Relaxed crystal structures

Zr2Ni3Ga5 (Cmc21), relaxed in r2SCAN:
{"group": "Cmc2_1", "cell": {"a": 4.009, "b": 23.438, "c": 6.364}, "sites": [["Zr", "4a", 0, 0.0206, 0], ["Zr", "4a", 0, 0.3279, 0.0275], ["Ni", "4a", 0, 0.1068, 0.7375], ["Ni", "4a", 0, 0.2759, 0.5379], ["Ni", "4a", 0, 0.4506, 0.7808], ["Ga", "4a", 0, 0.0992, 0.3531], ["Ga", "4a", 0, 0.2068, 0.829], ["Ga", "4a", 0, 0.2117, 0.2411], ["Ga", "4a", 0, 0.3786, 0.4996], ["Ga", "4a", 0, 0.4494, 0.1706]]}

Zr2Ni3Ga5 (Ibam), relaxed in r2SCAN:
{"group": "Ibam", "cell": {"a": 9.371, "b": 11.92, "c": 5.392}, "sites": [["Zr", "8j", 0.2721, 0.3516, 0], ["Ni", "8j", 0.0862, 0.1463, 0], ["Ni", "4b", 0.5, 0, 0.25], ["Ga", "4a", 0, 0, 0.25], ["Ga", "8g", 0, 0.293, 0.25], ["Ga", "8j", 0.3196, 0.0884, 0]]}

Ni6ZnGa8 (Pm-3m), relaxed in r2SCAN:
{"group": "Pm-3m", "cell": {"a": 5.764}, "sites": [["Zn", "1a", 0, 0, 0], ["Ni", "3c", 0, 0.5, 0.5], ["Ni", "3d", 0.5, 0, 0], ["Ga", "8g", 0.2629, 0.2629, 0.2629]]}

Ni8Ga (I4/mmm), relaxed in r2SCAN:
{"group": "I4/mmm", "cell": {"a": 7.421, "c": 3.512}, "sites": [["Ni", "8h", 0.3318, 0.3318, 0], ["Ni", "8i", 0.3355, 0, 0], ["Ga", "2a", 0, 0, 0]]}

DyNiGa5 (P4/mmm), relaxed in r2SCAN:
{"group": "P4/mmm", "cell": {"a": 4.216, "c": 6.718}, "sites": [["Dy", "1a", 0, 0, 0], ["Ni", "1b", 0, 0, 0.5], ["Ga", "1c", 0.5, 0.5, 0], ["Ga", "4i", 0, 0.5, 0.308]]}
